Relaxed structures from a DFT study of interstitial H near the interface of Si3N4 on Si(001)

They can include metastable forms and reference structures, such as a clean host or a free molecule. Learned potentials proposed many of the starting structures, and made any amorphous part.

A periodic cell (H19N72Si163, charge +1), relaxed in r2SCAN:
254
Lattice="11.5491 0 0 0 11.5491 0 0.5542 0.4135 28.1478" pbc="T T T"
N 6.861 3.532 0.024
Si 6.563 8.952 0.046
N 11.401 5.028 0.092
N 6.556 10.641 0.118
H 0.11 5.991 0.274
N 4.039 3.933 0.467
N 4.158 0.226 0.573
Si 9.716 0.456 0.799
Si 9.922 4.558 0.979
Si 9.717 8.467 0.97
Si 2.481 3.458 1.147
Si 5.643 3.798 1.214
Si 2.55 11.518 1.238
Si 2.814 7.723 1.323
Si 5.647 11.416 1.412
Si 5.211 7.832 1.543
Si 9.968 2.368 2.216
Si 2.125 5.662 2.341
Si 9.768 6.39 2.374
Si 5.886 5.807 2.507
Si 9.63 10.204 2.483
Si 5.995 1.917 2.577
Si 2.164 9.634 2.574
Si 2.267 1.803 2.705
Si 5.717 9.677 2.927
Si 8.038 2.16 3.724
Si 0.184 6.054 3.697
Si 0.2 2.146 3.787
Si 7.873 6.048 3.77
Si 0.099 9.881 3.764
Si 3.966 5.769 3.884
Si 7.825 9.845 3.951
Si 4.147 1.927 4.053
Si 3.84 9.731 4.218
Si 0.182 4.107 5.107
Si 7.93 4.077 5.114
Si 0.167 7.923 5.138
Si 0.165 0.22 5.191
Si 7.894 0.267 5.223
Si 7.853 7.883 5.24
Si 4.047 3.924 5.297
Si 3.949 7.696 5.316
Si 4.005 0.119 5.49
Si 9.829 4.056 6.514
Si 9.81 7.856 6.55
Si 9.809 0.175 6.597
Si 2.063 4.028 6.558
Si 6.02 4.028 6.556
Si 2.021 7.842 6.61
Si 5.93 7.834 6.596
Si 2.012 0.199 6.684
Si 6.013 0.182 6.681
Si 9.812 2.146 7.912
Si 9.814 5.945 7.933
Si 9.806 9.764 7.947
Si 5.977 2.143 7.975
Si 2.039 2.15 7.98
Si 2.054 5.927 7.955
Si 5.968 5.927 7.955
Si 2.067 9.764 7.969
Si 5.972 9.752 7.969
Si 7.91 2.146 9.31
Si 11.687 2.145 9.344
Si 4.008 2.15 9.288
Si 7.888 5.943 9.307
Si 11.712 5.925 9.335
Si 4.009 5.951 9.28
Si 7.884 9.735 9.333
Si 11.717 9.742 9.346
Si 4.019 9.77 9.299
Si 4.017 0.181 10.587
Si 7.893 0.179 10.595
Si 11.72 0.171 10.622
Si 3.999 4.064 10.674
Si 7.881 4.061 10.709
Si 11.712 4.052 10.739
Si 4.015 7.842 10.689
Si 7.875 7.814 10.731
Si 11.731 7.813 10.739
Si 5.95 0.22 11.912
Si 2.109 0.199 11.953
Si 5.915 4.077 12.036
Si 9.8 11.67 11.958
Si 2.11 4.07 12.087
Si 9.794 4.061 12.091
Si 2.123 7.827 12.115
Si 5.919 7.82 12.088
Si 9.801 7.776 12.097
Si 9.805 2.048 13.271
Si 2.144 2.097 13.348
Si 5.881 2.118 13.308
Si 9.813 9.753 13.337
Si 2.083 9.85 13.328
Si 5.98 9.864 13.26
Si 5.879 5.907 13.549
Si 2.134 5.922 13.586
Si 9.809 5.914 13.584
Si 7.847 2.014 14.532
Si 11.73 2.019 14.593
Si 7.873 9.731 14.646
Si 4.063 10.015 14.569
Si 11.716 9.776 14.709
Si 4.026 2.198 14.785
Si 7.812 5.827 14.9
Si 11.765 5.914 14.981
Si 4.018 5.898 15.095
Si 7.899 11.692 15.914
Si 4.085 8.192 15.951
Si 11.655 11.72 16.018
Si 4.006 0.279 16.117
Si 7.876 3.741 16.076
Si 11.725 3.786 16.096
Si 7.83 7.86 16.111
Si 11.847 7.971 16.232
Si 3.993 3.807 16.573
H 9.623 9.791 17.131
Si 9.707 0.685 17.297
Si 9.805 3.159 17.284
Si 9.767 8.304 17.313
Si 6.054 11.797 17.321
Si 5.923 8.396 17.374
Si 2.347 8.671 17.402
Si 1.993 11.787 17.413
Si 6.176 3.261 17.637
Si 1.81 3.309 17.736
N 6.103 10.144 18.223
N 2.129 10.243 18.274
N 6.293 1.573 18.442
N 1.631 1.637 18.489
N 2.77 7.422 18.544
N 5.633 7.423 18.761
H 6.964 10.097 18.809
N 9.813 4.002 18.87
N 6.659 4.345 18.947
N 1.344 4.527 18.941
H 11.587 7.179 18.917
H 5.342 10.126 18.907
H 6.46 7.023 19.193
N 4.023 5.096 19.436
Si 4.167 6.824 19.417
Si 9.932 11.155 19.411
N 11.132 9.886 19.458
Si 1.361 7.325 19.552
Si 9.822 8.71 19.615
Si 8.235 4.073 19.669
Si 11.338 4.249 19.759
Si 1.248 10.145 19.808
Si 0.787 1.365 20.062
N 8.725 10.073 20.094
N 10.672 0.866 20.24
Si 6.43 1.696 20.214
Si 5.38 4.302 20.185
Si 2.478 4.88 20.27
H 10.052 1.645 20.438
N 7.837 2.621 20.607
N 1.653 8.727 20.552
N 5.111 2.701 20.686
N 0.512 2.926 20.657
N 1.766 6.327 20.825
N 1.596 11.531 20.816
H 3.959 10.169 20.917
N 9.279 7.755 20.972
N 8.4 5.05 21.085
N 4.178 7.175 21.189
N 10.961 5.07 21.266
H 6.026 8.473 21.345
N 5.995 0.554 21.484
Si 2.591 7.719 21.543
H 6.558 5.746 21.64
Si 8.335 9.205 21.591
N 5.787 5.092 21.667
Si 9.604 6.149 21.686
N 6.606 9.23 21.708
N 3.104 4.365 21.814
N 3.988 10.389 21.911
Si 11.258 3.488 22.048
Si 8.311 3.587 21.993
Si 4.891 1.796 22.15
Si 4.295 5.69 22.225
Si 2.653 11.474 22.248
Si 5.7 10.577 22.298
N 3.178 1.573 22.359
N 9.793 2.774 22.375
H 11.603 8.787 22.517
Si 2.512 3.103 22.843
H 11.031 11.563 22.799
N 11.311 7.967 23.038
N 2.418 8.076 23.123
N 0.828 3.037 23.216
N 8.97 9.539 23.21
N 9.293 6.418 23.413
N 8 3.808 23.701
N 8.224 0.944 23.845
N 5.448 2.036 23.805
Si 9.823 8.085 23.828
N 2.096 10.837 23.814
N 10.894 11.519 23.809
Si 9.111 2.411 23.901
N 4.224 5.944 23.92
Si 1.105 7.426 23.936
N 6.049 10.829 24.003
N 1.361 5.783 24.087
Si 9.229 11.08 24.172
H 4.434 7.909 24.269
Si 2.672 9.246 24.328
Si 6.593 0.885 24.445
N 3.088 3.527 24.377
H 0.602 5.271 24.531
Si 8.395 5.325 24.48
N 4.307 8.822 24.696
Si 11.989 2.742 24.843
Si 2.828 5.201 24.751
Si 0.797 11.539 24.781
N 7.046 6.301 24.88
Si 5.502 5.635 25.024
N 10.282 2.51 25.068
Si 4.473 2.793 25.069
N 1.403 8.432 25.327
Si 5.563 9.77 25.292
N 1.298 1.484 25.532
N 10.097 8.4 25.547
N 5.245 4.134 25.792
N 8.807 10.836 25.845
N 11.95 4.084 25.901
N 9.117 4.883 26.008
N 6.581 1.014 26.186
Si 10.308 3.721 26.25
N 11.886 10.713 26.151
N 3.929 1.727 26.309
N 6.984 8.84 26.276
Si 11.663 9.035 26.267
Si 6.773 7.077 26.443
Si 8.819 9.226 26.352
N 2.817 5.337 26.488
N 4.752 10.581 26.522
N 5.198 6.515 26.569
Si 2.311 1.714 26.941
Si 5.042 0.635 27.002
H 4.048 10.038 27.004
Si 8.006 11.939 27.029
Si 4.445 5.059 27.074
Si 1.418 4.573 27.162
H 10.261 3.252 27.631
Si 8.586 5.083 27.68
N 7.797 6.585 27.685
Si 12.001 11.074 27.83
N 9.044 1.326 27.894
N 2.061 3.179 27.936
H 2.988 8.322 28.04
N 11.606 9.242 28.031
N 2.042 11.88 27.993
H 7.754 2.977 28.117
H 8.389 7.314 28.073
N 8.845 9.004 28.061

A periodic cell (H19N72Si163, charge +1), relaxed in r2SCAN:
254
Lattice="11.5491 0 0 0 11.5491 0 0.5542 0.4135 28.1478" pbc="T T T"
N 6.861 3.529 0.028
N 11.401 5.026 0.089
Si 6.565 8.95 0.051
N 6.557 10.639 0.12
H 0.109 5.989 0.272
N 4.04 3.932 0.468
N 4.16 0.221 0.573
Si 9.716 0.456 0.801
Si 9.924 4.555 0.981
Si 9.719 8.465 0.978
Si 2.481 3.46 1.149
Si 5.644 3.797 1.216
Si 2.552 11.518 1.241
Si 2.814 7.724 1.326
Si 5.649 11.415 1.414
Si 5.21 7.831 1.546
Si 9.969 2.368 2.219
Si 2.126 5.663 2.343
Si 9.769 6.388 2.377
Si 5.886 5.807 2.509
Si 9.631 10.205 2.486
Si 5.995 1.917 2.579
Si 2.165 9.636 2.576
Si 2.269 1.804 2.707
Si 5.718 9.677 2.929
Si 8.038 2.163 3.725
Si 0.185 6.056 3.699
Si 0.202 2.148 3.788
Si 7.873 6.05 3.772
Si 0.1 9.884 3.766
Si 3.967 5.772 3.887
Si 7.825 9.849 3.954
Si 4.148 1.931 4.056
Si 3.841 9.734 4.22
Si 0.183 4.11 5.108
Si 7.929 4.08 5.116
Si 0.167 7.927 5.139
Si 0.166 0.224 5.192
Si 7.894 0.271 5.225
Si 7.853 7.887 5.241
Si 4.048 3.929 5.301
Si 3.95 7.7 5.317
Si 4.006 0.122 5.493
Si 9.829 4.061 6.514
Si 9.81 0.181 6.598
Si 2.063 4.033 6.56
Si 6.021 4.034 6.56
Si 2.021 7.849 6.609
Si 5.931 7.84 6.598
Si 9.81 7.861 6.55
Si 2.013 0.204 6.686
Si 6.013 0.188 6.683
Si 9.813 2.153 7.912
Si 9.814 5.951 7.932
Si 9.807 9.771 7.947
Si 5.978 2.149 7.977
Si 2.039 2.155 7.981
Si 2.054 5.934 7.955
Si 5.969 5.935 7.958
Si 2.067 9.769 7.97
Si 5.973 9.757 7.972
Si 4.007 2.157 9.289
Si 7.911 2.152 9.311
Si 11.686 2.153 9.344
Si 11.711 5.935 9.332
Si 4.007 5.961 9.28
Si 7.891 5.952 9.309
Si 7.887 9.743 9.335
Si 11.717 9.748 9.347
Si 4.019 9.777 9.3
Si 4.017 0.188 10.589
Si 7.893 0.187 10.599
Si 11.715 0.179 10.62
Si 3.998 4.074 10.672
Si 7.882 4.068 10.708
Si 11.714 4.064 10.735
Si 7.881 7.825 10.734
Si 11.727 7.821 10.739
Si 4.014 7.851 10.692
Si 2.103 0.206 11.949
Si 5.95 0.226 11.915
Si 5.915 4.088 12.031
Si 9.801 11.674 11.963
Si 2.11 4.085 12.086
Si 9.797 4.076 12.085
Si 2.116 7.837 12.114
Si 5.923 7.832 12.084
Si 9.804 7.793 12.108
Si 2.147 2.107 13.34
Si 5.882 2.131 13.303
Si 9.803 2.063 13.259
Si 2.073 9.861 13.326
Si 5.988 9.869 13.263
Si 9.806 9.768 13.36
Si 5.893 5.919 13.54
Si 2.14 5.935 13.59
Si 9.8 5.922 13.585
Si 7.851 2.024 14.521
Si 11.73 2.027 14.58
Si 4.056 10.007 14.55
Si 7.866 9.734 14.671
Si 11.719 9.788 14.729
Si 4.021 2.199 14.779
Si 7.811 5.853 14.914
Si 11.762 5.94 14.974
Si 4.038 5.949 15.083
Si 7.841 11.718 15.908
Si 4.13 8.222 15.971
Si 11.62 11.752 16.033
Si 4.037 0.269 16.092
Si 7.864 3.748 16.066
Si 11.683 3.797 16.076
Si 7.771 7.868 16.147
Si 11.837 7.977 16.25
Si 4.037 3.849 16.53
H 9.611 9.786 17.143
Si 9.657 0.682 17.288
Si 9.781 3.156 17.287
Si 9.739 8.295 17.311
Si 2.017 11.716 17.332
Si 2.361 8.646 17.391
Si 6.035 11.696 17.386
Si 5.911 8.529 17.469
Si 6.182 3.223 17.642
Si 1.845 3.477 17.65
N 6.071 10.134 18.185
N 2.114 10.227 18.251
N 6.274 1.552 18.448
N 1.81 1.63 18.54
N 2.771 7.418 18.555
N 5.659 7.377 18.745
H 6.395 6.679 18.824
N 9.805 3.998 18.874
N 6.651 4.336 18.944
N 1.339 4.546 18.947
H 11.586 7.187 18.917
H 6.797 10.097 18.912
H 2.722 1.661 19.024
N 4.018 5.096 19.437
Si 4.187 6.831 19.415
N 11.128 9.89 19.443
Si 9.906 11.133 19.385
Si 1.359 7.334 19.556
Si 9.819 8.698 19.618
Si 8.224 4.071 19.676
Si 11.326 4.254 19.756
Si 1.241 10.139 19.786
N 8.742 10.063 20.119
N 10.635 0.872 20.203
Si 0.727 1.337 20.152
Si 6.418 1.679 20.212
Si 5.369 4.294 20.188
Si 2.479 4.909 20.283
H 10.011 1.659 20.363
N 7.823 2.618 20.61
N 1.65 8.739 20.553
N 5.09 2.69 20.679
N 0.51 2.924 20.651
N 1.746 6.339 20.837
N 1.586 11.528 20.822
H 4.009 10.256 20.871
N 9.298 7.752 20.987
H 6.133 8.661 21.035
N 8.399 5.045 21.09
N 4.165 7.166 21.188
N 10.959 5.064 21.265
N 5.994 0.555 21.497
Si 2.592 7.731 21.544
H 6.533 5.765 21.611
Si 8.352 9.206 21.608
N 5.785 5.085 21.665
Si 9.6 6.148 21.691
N 6.626 9.212 21.737
N 3.098 4.367 21.815
N 3.995 10.39 21.884
Si 8.304 3.582 21.997
Si 11.252 3.494 22.052
Si 4.891 1.789 22.156
Si 4.297 5.699 22.223
Si 5.71 10.565 22.297
Si 2.667 11.46 22.26
N 3.172 1.569 22.352
N 9.792 2.768 22.371
H 11.6 8.774 22.513
Si 2.513 3.103 22.844
H 11.04 11.524 22.807
N 11.313 7.963 23.05
N 2.418 8.079 23.126
N 0.828 3.031 23.211
N 8.974 9.531 23.23
N 9.298 6.408 23.421
N 8.001 3.799 23.705
N 8.229 0.935 23.849
N 5.445 2.027 23.809
Si 9.826 8.076 23.84
N 2.107 10.831 23.82
N 10.901 11.509 23.815
Si 9.114 2.403 23.901
N 4.226 5.941 23.92
Si 1.11 7.423 23.941
N 6.059 10.817 24.001
N 1.364 5.779 24.088
H 4.449 7.916 24.242
Si 9.234 11.072 24.182
Si 2.679 9.237 24.339
Si 6.596 0.876 24.444
N 3.089 3.523 24.377
H 0.606 5.271 24.537
Si 8.396 5.317 24.485
N 4.315 8.816 24.695
Si 11.992 2.738 24.841
Si 2.831 5.198 24.752
Si 0.804 11.534 24.787
N 7.049 6.295 24.884
Si 5.503 5.634 25.025
N 10.286 2.504 25.066
Si 4.474 2.789 25.073
N 1.41 8.425 25.336
Si 5.571 9.762 25.293
N 1.303 1.481 25.532
N 10.103 8.392 25.559
N 5.245 4.132 25.793
N 11.953 4.08 25.898
N 8.813 10.832 25.854
N 9.118 4.874 26.011
N 6.583 1.006 26.184
N 11.895 10.707 26.156
N 3.931 1.724 26.313
Si 10.312 3.714 26.251
N 6.989 8.835 26.28
Si 11.669 9.03 26.275
Si 6.776 7.072 26.446
Si 8.823 9.22 26.36
N 2.818 5.334 26.488
N 4.752 10.576 26.518
N 5.2 6.513 26.571
Si 2.313 1.712 26.944
Si 5.043 0.629 27.003
H 4.057 10.028 27.007
Si 8.008 11.936 27.032
Si 4.447 5.058 27.075
Si 1.419 4.571 27.162
H 10.27 3.245 27.633
Si 8.588 5.078 27.684
N 7.801 6.58 27.686
Si 12.004 11.072 27.836
N 9.044 1.325 27.895
N 2.062 3.178 27.938
H 2.989 8.324 28.042
N 11.608 9.241 28.038
N 2.043 11.88 27.997
H 7.755 2.974 28.122
H 8.39 7.309 28.079
N 8.846 9.001 28.068

A periodic cell (H19N72Si163, charge +1), relaxed in r2SCAN:
254
Lattice="11.5491 0 0 0 11.5491 0 0.5542 0.4135 28.1478" pbc="T T T"
N 6.865 3.531 0.032
N 11.406 5.029 0.094
Si 6.569 8.952 0.05
N 6.564 10.64 0.127
H 0.107 5.995 0.27
N 4.041 3.936 0.469
N 4.161 0.224 0.577
Si 9.719 0.46 0.8
Si 9.928 4.557 0.983
Si 9.724 8.469 0.975
Si 2.483 3.461 1.148
Si 5.644 3.798 1.216
Si 2.553 11.519 1.24
Si 2.815 7.724 1.322
Si 5.65 11.415 1.416
Si 5.21 7.833 1.544
Si 9.97 2.369 2.218
Si 2.125 5.663 2.34
Si 9.771 6.391 2.376
Si 5.885 5.808 2.507
Si 9.632 10.208 2.484
Si 5.994 1.916 2.578
Si 2.163 9.635 2.572
Si 2.267 1.804 2.705
Si 5.715 9.676 2.929
Si 8.037 2.16 3.722
Si 0.184 6.054 3.697
Si 0.201 2.145 3.787
Si 7.872 6.05 3.768
Si 0.099 9.882 3.763
Si 3.964 5.77 3.883
Si 7.823 9.847 3.949
Si 4.146 1.927 4.053
Si 3.837 9.731 4.217
Si 0.179 4.107 5.103
Si 7.924 4.077 5.109
Si 0.164 7.925 5.135
Si 0.162 0.221 5.19
Si 7.89 0.269 5.221
Si 7.848 7.885 5.236
Si 4.042 3.925 5.294
Si 3.945 7.697 5.313
Si 4.001 0.119 5.489
Si 9.822 4.055 6.505
Si 9.805 7.857 6.544
Si 9.805 0.176 6.594
Si 2.058 4.028 6.554
Si 6.015 4.028 6.551
Si 2.016 7.844 6.606
Si 5.925 7.836 6.591
Si 2.008 0.199 6.683
Si 6.008 0.183 6.678
Si 9.805 2.149 7.906
Si 2.046 5.928 7.947
Si 5.958 5.927 7.947
Si 9.802 5.944 7.919
Si 9.799 9.764 7.942
Si 5.97 2.144 7.971
Si 2.031 2.151 7.976
Si 2.06 9.763 7.966
Si 5.965 9.752 7.965
Si 7.902 2.148 9.304
Si 11.679 2.147 9.338
Si 3.999 2.153 9.283
Si 7.878 5.942 9.295
Si 11.698 5.925 9.316
Si 3.999 5.951 9.271
Si 7.877 9.734 9.329
Si 11.709 9.74 9.342
Si 4.011 9.768 9.295
Si 4.006 0.181 10.579
Si 7.886 0.181 10.586
Si 11.705 0.172 10.613
Si 3.986 4.068 10.668
Si 7.872 4.064 10.7
Si 11.701 4.06 10.725
Si 4.003 7.838 10.684
Si 7.864 7.809 10.721
Si 11.711 7.803 10.724
Si 2.094 0.199 11.942
Si 5.941 0.219 11.899
Si 5.904 4.088 12.025
Si 9.788 11.667 11.955
Si 2.095 4.088 12.078
Si 9.787 4.069 12.076
Si 2.099 7.805 12.096
Si 5.91 7.813 12.079
Si 9.785 7.768 12.089
Si 5.979 9.861 13.241
Si 2.11 2.108 13.325
Si 5.872 2.124 13.285
Si 9.794 2.057 13.251
Si 9.786 9.744 13.329
Si 2.031 9.83 13.289
Si 2.135 5.925 13.603
Si 5.877 5.907 13.552
Si 9.802 5.91 13.582
Si 7.837 2.048 14.51
Si 4.024 9.939 14.497
Si 11.705 2.023 14.591
Si 4.008 2.261 14.746
Si 7.854 9.699 14.653
Si 11.686 9.755 14.701
Si 7.811 5.837 14.903
Si 11.756 5.92 14.984
Si 4.032 5.925 15.118
Si 7.89 11.709 15.842
Si 3.69 0.275 15.87
Si 4.13 8.221 15.997
Si 11.562 11.708 15.994
Si 7.88 3.748 16.077
Si 11.719 3.789 16.097
Si 7.794 7.843 16.141
Si 11.838 7.97 16.247
Si 4 3.8 16.604
H 4.811 11.76 16.979
H 9.606 9.786 17.129
Si 9.655 0.684 17.302
Si 9.802 3.158 17.291
Si 9.748 8.301 17.32
Si 2.353 8.679 17.398
Si 1.867 11.774 17.394
Si 5.953 8.504 17.466
Si 6.351 11.663 17.531
Si 6.207 3.223 17.654
Si 1.802 3.306 17.736
N 6.2 10.096 18.223
N 2.097 10.255 18.252
N 6.388 1.536 18.499
N 1.597 1.632 18.471
N 2.78 7.436 18.546
N 5.664 7.368 18.739
N 9.815 3.997 18.878
N 1.348 4.523 18.942
H 6.412 6.692 18.87
H 11.597 7.182 18.904
N 6.669 4.329 18.956
H 6.76 9.987 19.078
N 4.031 5.093 19.431
Si 4.187 6.828 19.41
N 11.13 9.893 19.447
Si 9.921 11.152 19.426
Si 1.366 7.332 19.547
Si 9.82 8.713 19.629
Si 8.245 4.072 19.692
Si 11.343 4.249 19.767
Si 1.245 10.151 19.804
Si 0.779 1.366 20.064
N 8.747 10.078 20.143
N 10.664 0.877 20.228
Si 5.38 4.294 20.194
Si 6.46 1.688 20.269
Si 2.485 4.889 20.269
H 10.045 1.654 20.438
N 1.65 8.734 20.548
N 7.854 2.629 20.641
N 5.124 2.691 20.695
N 0.516 2.926 20.662
N 1.765 6.332 20.82
N 1.594 11.537 20.814
H 4.022 10.267 20.874
N 9.301 7.759 20.993
N 8.41 5.057 21.099
N 4.175 7.173 21.183
H 6.096 8.581 21.153
N 10.97 5.071 21.273
N 6.015 0.555 21.524
Si 2.596 7.729 21.537
H 6.545 5.772 21.613
Si 8.354 9.207 21.622
N 5.793 5.096 21.666
Si 9.617 6.155 21.698
N 3.111 4.37 21.812
N 6.626 9.213 21.75
N 4.001 10.399 21.886
Si 8.323 3.601 22.018
Si 11.268 3.491 22.055
Si 4.895 1.79 22.167
Si 4.302 5.702 22.221
Si 2.663 11.472 22.241
Si 5.71 10.566 22.313
N 3.182 1.575 22.362
N 9.804 2.784 22.395
H 11.606 8.786 22.522
Si 2.521 3.107 22.843
H 11.037 11.563 22.806
N 11.319 7.969 23.049
N 2.424 8.081 23.12
N 0.838 3.039 23.221
N 8.979 9.536 23.24
N 9.308 6.415 23.429
N 8.006 3.808 23.721
N 5.453 2.034 23.818
Si 9.834 8.082 23.845
N 2.109 10.837 23.811
N 10.904 11.521 23.816
N 8.235 0.943 23.86
Si 9.12 2.41 23.916
N 4.234 5.947 23.921
Si 1.117 7.428 23.937
N 6.062 10.823 24.015
N 1.372 5.785 24.086
Si 9.241 11.08 24.188
H 4.449 7.917 24.254
Si 2.682 9.246 24.328
N 3.099 3.53 24.378
Si 6.601 0.882 24.452
H 0.612 5.272 24.527
Si 8.405 5.326 24.494
N 4.317 8.823 24.694
Si 11.998 2.743 24.846
Si 2.838 5.203 24.751
Si 0.811 11.539 24.781
N 7.056 6.302 24.892
Si 5.509 5.64 25.027
N 10.292 2.507 25.083
Si 4.48 2.796 25.077
N 1.417 8.431 25.331
Si 5.571 9.766 25.3
N 1.308 1.485 25.534
N 10.11 8.396 25.564
N 5.251 4.139 25.797
N 11.959 4.088 25.901
N 8.82 10.837 25.861
N 9.127 4.883 26.022
N 6.587 1.01 26.193
N 11.901 10.712 26.152
N 3.936 1.73 26.317
Si 10.321 3.722 26.26
N 6.993 8.84 26.287
Si 11.677 9.034 26.272
Si 8.83 9.225 26.362
N 2.823 5.34 26.489
Si 6.78 7.077 26.452
N 4.756 10.578 26.528
N 5.203 6.52 26.574
Si 2.317 1.717 26.944
Si 5.046 0.633 27.006
H 4.049 10.036 27.008
Si 8.011 11.94 27.037
Si 4.45 5.064 27.077
Si 1.425 4.578 27.163
H 10.285 3.255 27.643
Si 8.591 5.082 27.69
N 7.801 6.583 27.696
Si 12.007 11.077 27.831
N 9.044 1.334 27.9
N 2.064 3.182 27.939
H 2.989 8.322 28.039
N 11.614 9.247 28.036
N 2.046 11.884 27.997
H 7.759 2.976 28.124
H 8.394 7.312 28.083
N 8.851 9.002 28.071
